Relaxed surfaces of Ga2CdSnN4 (I-4)

Miller indices refer to the conventional cell with roughly a = 4.7 Å, c = 9.4 Å. A slab's termination, or an adsorbate's site, needn't be the most stable one. Unless it was free, the lattice is the bulk crystal's, which may come from another functional.

A (100) slab (5 Cd, 10 Ga, 20 N and 5 Sn atoms), relaxed in r2SCAN:
40
Lattice="4.7584 0 0 0 9.3741 0 0 0 26.1272" pbc="T T F"
N 1.986 6.482 7.597
N 2.797 7.383 7.554
Sn 2.003 0.254 8.144
Cd 4.563 2.56 8.145
Ga 2.742 4.499 8.318
Ga 0.003 6.993 8.417
N 0.892 8.329 9.414
N 3.451 1.078 9.542
N 1.386 3.581 9.495
N 3.789 5.75 9.455
Ga 2.385 2.315 10.618
Cd 2.362 7.08 10.65
Ga 4.667 0.039 10.664
Sn 0.095 4.613 10.768
N 1.256 1.111 11.664
N 3.387 3.538 11.794
N 3.718 8.278 11.953
N 1.15 5.818 12.069
Sn 2.379 0.031 13.064
Cd 0 2.303 13.064
Ga 2.379 4.674 13.064
Ga 0 7.051 13.064
N 3.608 5.818 14.058
N 1.041 8.278 14.174
N 1.372 3.538 14.334
N 3.503 1.111 14.463
Sn 4.663 4.613 15.359
Ga 0.091 0.039 15.464
Ga 2.374 2.315 15.509
Cd 2.396 7.08 15.478
N 1.307 1.078 16.585
N 3.372 3.581 16.633
N 0.969 5.75 16.672
N 3.867 8.329 16.713
Ga 4.756 6.993 17.71
Ga 2.017 4.499 17.809
Sn 2.755 0.254 17.983
Cd 0.196 2.56 17.982
N 2.773 6.482 18.53
N 1.961 7.383 18.573

A (102) slab (7 Cd, 14 Ga, 28 N and 7 Sn atoms), relaxed in r2SCAN with the first 24 atoms held:
56
Lattice="4.7584 0 0 0 13.3582 0 0 0 24.6556" pbc="T T F"
N 1.264 0.056 10.529
Ga 2.379 1.645 10.693
Ga 2.379 4.984 10.693
Cd 2.379 8.324 10.693
N 1.017 10.088 10.683
Sn 2.379 11.663 10.693
N 1.362 3.303 10.787
N 1.115 6.489 10.771
N 3.643 5.04 12.199
N 3.397 1.714 12.352
Sn 0 3.289 12.362
Ga 0 6.629 12.362
Ga 0 9.968 12.362
N 3.494 11.473 12.441
Cd 0 13.308 12.362
N 3.741 8.287 12.457
N 1.264 10.024 13.868
Ga 2.379 1.594 14.032
Cd 2.379 4.934 14.032
N 1.017 6.698 14.022
Sn 2.379 8.273 14.032
Ga 2.379 11.613 14.032
N 1.115 3.099 14.11
N 1.362 13.271 14.126
N 1.448 3.463 7.092
N 0.934 0.14 7.299
Cd 2.162 11.697 7.347
N 1.331 6.679 7.443
N 1.144 9.854 7.422
Sn 2.191 1.663 7.522
Ga 2.207 5.052 7.598
Ga 2.159 8.371 7.665
Cd 0.031 3.331 8.926
N 3.662 8.427 8.854
Ga 0.016 10.051 8.944
N 3.453 5.088 9.035
Sn 4.746 6.697 9.013
Ga 4.752 13.322 9.005
N 3.542 1.517 9.1
N 3.707 11.682 9.058
N 3.627 1.653 15.599
Ga 0.015 3.203 15.744
Ga 4.743 6.588 15.707
N 3.442 11.658 15.676
Sn 4.755 13.263 15.734
N 3.777 4.897 15.826
N 3.514 8.067 15.768
Cd 0.019 9.906 15.869
Sn 2.186 4.926 17.137
Ga 2.189 8.253 17.144
Ga 2.147 11.511 17.122
N 1.194 6.667 17.254
Cd 2.204 1.471 17.375
N 1.085 3.304 17.37
N 1.087 13.006 17.453
N 1.499 9.862 17.577

A (110) slab (4 Cd, 8 Ga, 16 N and 4 Sn atoms), relaxed in r2SCAN with the first 16 atoms held:
32
Lattice="5.7697 0 0 -1.8454 5.4666 0 0 0 26.4" pbc="T T F"
N 2.08 4.805 10.555
Ga 0 0 10.729
Sn 1.962 2.733 10.729
N 0.037 1.959 10.904
N -1.044 4.676 12.342
Cd 2.885 0 12.411
Ga -0.923 2.733 12.411
N 2.967 2.226 12.481
N 0.118 2.071 13.919
Sn 0 0 14.094
Ga 1.962 2.733 14.094
N 1.999 4.692 14.268
N 2.764 1.943 15.707
Ga 2.885 0 15.776
Cd -0.923 2.733 15.776
N -0.84 4.96 15.845
N 0.155 2.019 7.048
Sn 5.698 0.052 7.434
N 1.976 4.688 7.45
Ga 1.742 2.823 7.593
N 2.782 1.939 8.958
Cd 4.854 2.71 8.981
Ga 1.041 5.462 9.021
N -0.824 4.923 9.113
N 2.077 4.808 17.303
Sn 1.963 2.739 17.494
Ga 3.927 5.449 17.513
N 0.068 1.927 17.665
Ga 4.675 2.848 18.854
N -0.965 4.656 19.001
Cd 2.774 0.083 19.146
N 2.991 2.187 19.166

A (121) slab (5 Cd, 10 Ga, 20 N and 5 Sn atoms), relaxed in r2SCAN with the first 16 atoms held:
40
Lattice="5.7697 0 0 0.1168 8.8634 0 0 0 24.4937" pbc="T T F"
N 3.123 7.731 10.323
N 1.925 1.927 10.623
Cd 1.039 6.973 10.559
Sn 5.77 1.277 11.078
N 0.957 4.887 11.34
Ga 4.847 4.445 11.597
N 5.769 8.291 12.026
Ga 3.924 7.612 12.116
N 4.968 2.673 12.399
Cd 2.885 1.916 12.634
N 3.887 5.733 12.698
Sn 1.962 5.083 13.153
N 2.919 8.693 13.416
Ga 1.039 8.251 13.672
N 1.844 3.233 14.101
Ga 5.77 2.555 14.191
N 2.522 7.781 7.309
Ga 1.32 5.83 7.785
N 2.02 8.788 7.889
N 1.253 4.015 8.179
Ga 5.855 8.739 8.221
Cd 5.06 3.265 8.499
N 5.662 6.907 8.476
Sn 3.724 6.322 8.906
N 4.748 1.148 9.2
Ga 2.895 0.622 9.558
N 3.826 4.449 9.923
Ga 1.975 3.818 9.971
N 1.142 6.486 14.459
N 5.684 0.647 14.803
Cd 4.866 5.723 14.796
Sn 3.743 0.019 15.302
N 4.794 3.599 15.506
Ga 2.907 3.193 15.803
Ga 2.238 6.148 16.052
N 3.808 7.083 16.238
N 2.987 1.441 16.581
Cd 0.99 0.842 16.665
N 1.908 4.509 16.827
Sn 5.795 3.878 17.387
